Relaxed structures from a DFT study of an O vacancy near the interface of amorphous HfO2 on amorphous InGa3Zn2O8

They can include metastable forms and reference structures, such as a clean host or a free molecule. Learned potentials proposed many of the starting structures, and made any amorphous part.

A periodic cell (Ga60Hf80In20O319Zn40, charge +1, net moment 1 μB), relaxed in HSE06:
519
Lattice="11 11 0 -11 11 0 0 0 25.96" pbc="T T T"
O -4.753 8.402 0.029
O 6.263 8.395 0.024
Ga 0.87 15.821 0.141
Ga 0.874 4.899 0.156
O 0.635 1.373 0.401
O 0.568 12.312 0.416
Ga -9.223 9.363 0.56
Ga 1.857 9.405 0.642
O 4.503 5.767 0.727
O -6.747 10.984 0.662
O 4.523 16.759 0.731
O 0.472 8.192 0.836
O -0.702 5.922 0.925
O -7.593 8.456 0.896
O 3.479 8.483 0.919
O -0.715 16.832 0.907
O 0.409 19.141 0.864
Zn -6.234 12.885 0.984
Zn 4.825 13.141 1.039
In -1.218 2.456 1.129
In -1.261 13.422 1.078
O 7.757 9.932 1.305
O -3.285 9.968 1.304
O 1.826 16.515 1.618
O 1.823 5.539 1.651
O -3.793 5.897 1.712
Zn 7.339 11.83 1.708
Zn -3.711 11.852 1.7
O -3.812 16.818 1.693
Zn 7.087 7.923 1.776
Zn -3.928 8.001 1.808
In -1.191 20.773 1.842
In -1.216 9.811 1.858
O -9.95 10.386 1.955
O 1.052 10.386 2.015
Ga -6.526 9.774 2.091
Ga 1.391 12.28 2.144
O 3.202 12.947 2.09
O -4.768 13.611 2.132
Zn -5.3 15.567 2.077
Zn 5.745 15.656 2.139
Ga 0.516 6.811 2.248
Ga 4.587 9.693 2.188
Ga -9.584 12.293 2.151
O -7.838 13.027 2.188
O 6.289 13.693 2.159
Ga 0.501 17.76 2.233
O 0.608 3.029 2.416
O -1.978 7.807 2.373
O 0.657 14.03 2.396
In 3.452 17.758 2.44
O -1.993 18.741 2.37
Ga -2.086 5.657 2.547
In 3.477 6.74 2.462
O -1.641 11.857 2.481
O 9.351 11.861 2.483
O -2.063 14.713 2.544
Ga -2.104 16.606 2.54
O -2.047 3.769 2.563
Zn 2.604 3.84 2.708
Zn 2.615 14.821 2.681
O 5.247 8.007 2.906
O -5.802 8.077 2.855
O -5.237 11.047 2.973
O 5.826 11.084 2.979
O 1.749 7.874 3.108
O 1.712 18.843 3.113
O 4.221 4.89 3.37
O 4.208 15.892 3.354
O -0.387 5.822 3.538
O 3.387 10.147 3.518
O -7.663 10.161 3.486
O -0.397 16.777 3.525
Zn -3.431 13.873 3.612
Zn 7.623 13.889 3.645
Ga -9.491 9.643 3.733
Zn -6.953 12.007 3.713
Zn 4.075 11.994 3.7
Ga 1.533 9.659 3.768
Ga 0.144 4.085 3.892
Ga 0.165 15.059 3.886
O -0.703 9.647 4.005
O -0.706 20.626 3.973
O -9.825 11.749 4.092
O 1.198 11.766 4.105
O -2.795 6.062 4.312
O -2.805 17.024 4.309
In -1.958 7.976 4.521
Ga -4.262 10.651 4.458
Ga 6.773 10.65 4.489
In -0.902 11.786 4.526
In 10.097 11.78 4.514
In -1.957 18.941 4.506
O 1.881 4.282 4.571
O 1.899 15.261 4.556
Ga -5.575 7.88 4.708
O -3.922 8.884 4.663
O 7.095 8.88 4.699
Ga 5.457 7.851 4.756
O 3.473 6.881 4.893
O -2.973 11.948 4.943
O 3.463 17.888 4.873
O -0.764 2.968 5.038
O 8.043 11.963 4.965
O -0.748 13.956 5.034
O -4.386 14.552 5.088
O 6.625 14.584 5.085
Ga 3.45 5.038 5.171
O 3.704 12.985 5.242
Ga 3.453 16.045 5.157
O -7.316 12.966 5.281
Ga -3.772 5.207 5.564
O 1.615 9.271 5.601
Ga -3.77 16.17 5.57
O 1.599 20.272 5.579
O -5.103 6.441 5.707
O 5.91 6.412 5.749
O -5.141 11.231 5.965
O 5.872 11.231 5.98
In -9.092 12.252 6.027
In 1.934 12.284 6.028
Ga 2.767 8.001 6.146
Ga 2.754 19.008 6.127
Zn -5.926 13.901 6.174
Zn 5.092 13.91 6.153
O -6.437 8.685 6.329
O 4.578 8.672 6.356
O -1.272 7.906 6.47
O -1.273 18.892 6.456
O -0.191 0.316 6.564
O -0.184 11.331 6.574
Zn 0.018 9.323 6.703
Zn 0.014 20.308 6.696
Ga -0.555 3.396 6.808
O 4.072 4.519 6.842
Ga -3.563 12.088 6.759
Ga 7.453 12.096 6.782
Ga -0.551 14.4 6.804
O 4.081 15.524 6.825
Ga -6.267 10.37 7.104
Ga 4.747 10.364 7.115
O 1.047 2.635 7.323
O -0.461 5.14 7.299
O -3.054 5.192 7.282
O 1.065 13.662 7.314
O -0.455 16.147 7.28
O -3.045 16.171 7.287
Zn -5.344 7.229 7.411
Zn 5.666 7.212 7.444
O -7.98 10.994 7.381
O 3.037 11.011 7.38
O -1.909 2.32 7.58
Ga -1.873 6.613 7.63
O -4.676 13.312 7.574
O -1.903 13.329 7.578
O 6.322 13.322 7.57
Ga -1.876 17.605 7.626
O 2.05 7.41 7.722
O 2.046 18.418 7.711
O -2.697 10.759 7.782
O 8.31 10.752 7.793
O -3.602 7.647 8.227
O 7.415 7.637 8.234
Ga -1.095 11.649 8.2
Ga 9.916 11.637 8.202
Zn 0.926 5.883 8.289
Zn 0.926 16.886 8.28
O -5.224 10.394 8.596
O 5.785 10.388 8.611
In -3.308 3.606 8.679
O 0.417 9.801 8.668
In -3.308 14.595 8.688
O 0.408 20.798 8.667
Ga 4.21 4.66 8.78
Ga -3.556 9.413 8.85
Ga 4.216 15.665 8.762
O -6.456 6.649 8.882
O 4.545 6.647 8.909
Ga 7.452 9.403 8.857
Ga -8.799 10.332 8.9
Ga 2.206 10.344 8.895
Zn 1.78 2.65 9.027
Zn 1.774 13.662 9.029
O -0.799 6.894 9.218
Zn -5.526 12.527 9.186
Zn 5.469 12.545 9.182
O -7.226 13.867 9.16
O 3.771 13.878 9.153
O -0.799 17.885 9.218
Ga 2.851 18.382 9.449
Ga 2.851 7.387 9.457
O 2.372 5.454 9.605
O -7.542 9.169 9.574
O 3.459 9.177 9.574
O -4.984 15.629 9.57
O 6.016 15.633 9.558
O 2.369 16.46 9.6
Ga -0.275 8.69 10.016
O -9.045 11.769 9.973
O 1.952 11.782 9.966
O -1.099 11.987 10.032
O 9.907 11.987 10.032
Ga -0.274 19.681 10.017
O -2.055 9.317 10.119
O 8.951 9.312 10.127
O -3.824 13.052 10.101
O 7.18 13.054 10.087
In -4.676 6.639 10.184
In 6.322 6.629 10.211
O -2.132 4.158 10.443
O -4.578 8.832 10.476
O 6.427 8.821 10.48
O -2.134 15.154 10.455
O 1.343 7.827 10.605
O 1.342 18.825 10.606
Ga -1.445 5.865 10.682
Ga -6.141 9.878 10.673
Ga 4.87 9.884 10.665
Ga -1.445 16.861 10.686
O 1.125 3.139 10.765
O -6.171 11.696 10.776
O 4.828 11.704 10.768
O 1.111 14.149 10.762
Ga -2.689 11.938 11.019
Ga 8.31 11.937 11.007
Zn -10.515 11.439 11.134
Zn 0.485 11.449 11.131
O -2.856 6.854 11.166
In -7.683 12.988 11.209
In 3.316 12.993 11.205
O -2.853 17.851 11.179
Ga 1.846 4.798 11.405
Ga 1.836 15.804 11.402
Zn -3.756 14.477 11.574
Zn 7.248 14.476 11.559
O 3.535 4.008 11.704
O -0.022 5.319 11.689
Ga -3.05 8.808 11.67
Ga 7.953 8.804 11.676
O 3.52 15.011 11.702
O -0.027 16.326 11.703
O 0.087 9.6 11.846
O -5.914 6.664 11.857
O 5.085 6.663 11.883
O 0.09 20.593 11.854
In -0.714 3.142 12.03
In -0.717 14.147 12.048
O -3.295 10.684 12.211
O 7.697 10.685 12.199
O -6.491 9.36 12.38
O 4.53 9.375 12.38
Ga 4.725 5.047 12.539
Ga 1.134 8.035 12.49
O -2.636 13.101 12.51
O 8.37 13.099 12.495
Ga 4.721 16.053 12.52
Ga 1.134 19.03 12.496
O -0.007 1.286 12.819
O 2.108 6.316 12.821
O -0.011 12.289 12.818
O 2.105 17.316 12.831
O 2.812 11.944 12.916
O -8.179 11.952 12.932
O -4.768 15.12 12.993
O 6.215 15.104 12.966
Zn -5.312 8.049 13.177
Zn 5.696 8.06 13.185
O 1.275 3.717 13.342
O 1.266 14.71 13.35
O -0.409 7.403 13.398
O -3.408 8.241 13.355
O 7.601 8.249 13.366
O -0.404 18.403 13.42
Zn -0.623 10.418 13.459
Zn 10.384 10.413 13.465
Zn -7.551 10.215 13.622
Zn 3.451 10.219 13.615
O -1.293 4.198 13.803
O -1.297 15.201 13.825
Hf 0.252 5.519 13.864
Hf 0.253 16.515 13.881
O 2.109 8.616 14.047
Hf 1.56 1.939 14.102
Hf -3.58 11.803 14.094
Hf 7.42 11.796 14.077
Hf 1.568 12.929 14.105
O 2.103 19.612 14.06
O 4.296 5.233 14.383
O 4.299 16.241 14.366
Zn -2.089 7.451 14.509
Zn -2.072 18.474 14.527
Hf 3.18 6.921 14.698
O -2.074 10.681 14.735
O 8.925 10.678 14.726
O -5.268 13.029 14.721
O 5.736 13.011 14.704
Hf 3.175 17.917 14.708
O -6.087 7.936 14.957
O 4.925 7.928 14.966
Hf 5.731 15.004 15.029
O -10.481 10.782 15.068
O 0.531 10.79 15.05
Hf -5.261 15.017 15.057
O -4.887 10.618 15.262
O 6.132 10.606 15.266
O -2.52 13.13 15.349
O 8.475 13.127 15.328
O 1.659 5.682 15.362
O 1.661 16.672 15.379
O -7.709 10.575 15.521
O 3.296 10.579 15.519
O -7.976 13.439 15.502
O 3.045 13.436 15.489
O -3.679 5.046 15.576
O -0.928 5.943 15.607
O -3.673 16.05 15.627
O -0.918 16.94 15.631
O 0.401 2.181 15.764
Hf -1.873 4.083 15.795
O 0.419 13.179 15.773
Hf -1.862 15.085 15.823
O -3.062 7.878 16.136
Hf -9.431 9.449 16.148
Hf 1.574 9.455 16.14
Hf -1.051 11.844 16.11
Hf 9.934 11.84 16.108
Hf -6.416 11.985 16.1
Hf 4.614 11.969 16.106
O -3.029 18.891 16.157
Hf 6.174 8.846 16.412
Hf -4.847 8.854 16.41
O 2.713 7.679 16.586
O 2.703 18.675 16.599
O -0.005 8.103 16.691
O -0.008 19.105 16.728
O -5.597 14.949 17.048
O 5.415 14.945 17.018
O -0.053 4.116 17.052
Hf 0.671 6.197 17.066
Hf 1.842 13.987 17.144
O -0.044 15.101 17.07
Hf 0.674 17.193 17.088
Hf 1.812 2.98 17.151
O -5.528 7.185 17.541
O -0.898 10.37 17.492
O 10.077 10.384 17.518
O 5.496 7.169 17.555
O -5.085 12.203 17.608
O 5.968 12.205 17.605
O -2.564 4.28 17.707
Hf -1.876 8.489 17.706
O -2.551 15.25 17.743
Hf -4.159 5.625 17.781
Hf -4.149 16.589 17.821
Hf -1.871 19.483 17.755
O -1.489 1.843 17.881
O -6.07 9.701 17.919
O -3.525 9.689 17.875
O 4.931 9.703 17.887
O 7.475 9.669 17.909
O -8.86 10.094 17.888
O 2.12 10.092 17.892
O -1.465 12.804 17.902
O -7.532 12.867 17.888
O 3.516 12.864 17.867
O 2.164 4.819 18.01
O 2.174 15.821 18.018
Hf -7.329 8.075 18.428
Hf 3.703 8.055 18.408
O 1.019 1.777 18.569
O 1.085 12.794 18.568
O -2.759 6.849 18.66
O -2.761 17.822 18.696
Hf -5.755 13.826 18.804
Hf 5.29 13.839 18.78
Hf -0.959 3.659 18.893
O -0.249 5.766 18.91
Hf -0.93 14.613 18.917
O -0.241 16.732 18.933
O 1.666 7.497 18.961
O 1.644 18.496 18.987
Hf -4.644 10.917 19.178
Hf 6.404 10.925 19.197
Hf -0.973 11.365 19.266
Hf 10.057 11.44 19.252
Hf -8.366 11.497 19.317
Hf 2.677 11.499 19.288
O 6.062 15.777 19.398
O -0.862 8.45 19.511
O -4.909 15.723 19.453
O -0.878 19.402 19.563
O 3.836 6.434 19.665
O 3.823 17.454 19.662
O -4.123 13.079 19.795
O 6.906 13.106 19.817
Hf 1.77 5.614 19.911
Hf 1.771 16.601 19.922
O -6.414 11.931 19.987
O 4.637 11.934 19.961
O -7.776 9.41 20.085
O 3.271 9.395 20.053
O -2.707 10.787 20.094
O 8.35 10.807 20.115
O -10.252 10.766 20.166
O 0.761 10.787 20.192
O 0.709 3.907 20.329
O -2.157 4.538 20.259
O -2.123 15.49 20.302
Hf -1.553 6.523 20.424
Hf 0.983 8.761 20.447
O -6.847 14.441 20.431
O 4.178 14.449 20.4
O 0.739 14.866 20.357
O -1.167 2.098 20.472
O -1.108 13.028 20.453
Hf -1.547 17.481 20.455
Hf 0.951 19.756 20.497
O -4.933 9.732 20.9
O 6.133 9.72 20.894
O -8.683 12.605 21.142
O 2.401 12.56 21.121
Hf 4.746 16.336 21.145
Hf 4.722 5.312 21.181
O 0.405 6.83 21.255
O -3.005 7.675 21.285
Hf -3.455 14.27 21.262
Hf 7.629 14.256 21.289
O 0.397 17.777 21.279
O -2.934 18.68 21.351
Hf 0.594 13.217 21.502
Hf 0.525 2.315 21.55
O 2.641 5.617 21.744
O 2.658 16.594 21.741
Hf 4.377 9.007 21.816
Hf -3.02 9.617 21.771
Hf 8.084 9.634 21.806
Hf -6.679 9.038 21.865
O -0.875 9.457 21.888
Hf 4.241 13.043 21.944
O -4.362 4.898 21.961
O -5.733 7.177 22.008
O 5.28 7.172 22.003
Hf -6.829 13.001 21.992
O -4.385 15.917 21.997
O -0.766 20.484 21.952
O 2.283 8.467 22.107
O 2.26 19.436 22.139
O -1.866 5.742 22.45
O -6.808 10.958 22.525
O 4.271 10.955 22.457
O -4.817 13.153 22.503
O -1.882 16.706 22.535
O 6.244 13.114 22.552
Hf -3.781 6.67 22.928
O -2.331 13.768 22.883
O -6.792 14.971 22.894
O 4.268 14.99 22.86
O -2.291 2.842 22.959
Hf -3.774 17.682 22.963
O 0.456 3.503 23.142
Hf 1.637 6.815 23.053
O 0.502 14.348 23.135
Hf 1.619 17.762 23.061
O 0.385 0.96 23.257
O 0.468 11.829 23.265
O -2.475 10.797 23.44
O -3.855 8.691 23.482
O 7.112 8.746 23.461
O 8.608 10.777 23.504
Hf -0.528 10.162 23.652
Hf -0.352 21.155 23.747
Hf -1.301 15.269 23.8
Hf -1.344 4.434 23.871
O 3.222 12.74 23.924
O 0.39 8.332 23.995
O -6.764 8.924 24.018
O 4.259 8.935 23.981
O -7.867 12.715 24.025
O 0.343 19.204 23.973
O 3.094 6.383 24.393
Hf 4.056 10.909 24.41
Hf -3.918 13.204 24.386
Hf 7.158 13.248 24.432
O 3.086 17.343 24.41
O 0.31 5.855 24.478
O -5.217 5.982 24.457
O 5.776 5.971 24.469
O 0.296 16.759 24.468
Hf -7.117 10.863 24.559
Hf 1.248 2.209 24.675
O -2.502 6.602 24.709
O -4.97 11.33 24.706
Hf 1.319 13.079 24.693
Hf 4.129 15.497 24.733
Hf 4.136 4.497 24.77
O -2.608 17.759 24.774
O -3.001 3.993 25.022
O -9.119 10.299 24.961
O 6 11.316 24.955
O -2.955 14.959 24.975
Hf -3.569 9.941 25.142
Hf 7.512 9.898 25.155
Hf 4.617 7.468 25.348
O 2.278 10.576 25.289
Hf -0.798 7.414 25.37
Hf -6.394 7.459 25.358
O -1.491 9.412 25.428
O -5.584 14.026 25.4
O 5.427 14.041 25.388
Hf -0.817 18.334 25.365
O -0.34 3.554 25.545
O 2.318 3.854 25.453
O -0.31 14.458 25.506
O 2.343 14.772 25.455
O -1.414 20.412 25.46
Zn -3.797 5.553 25.805
Zn -3.763 16.491 25.781
O -2.806 12.323 25.881
O 8.236 12.36 25.915
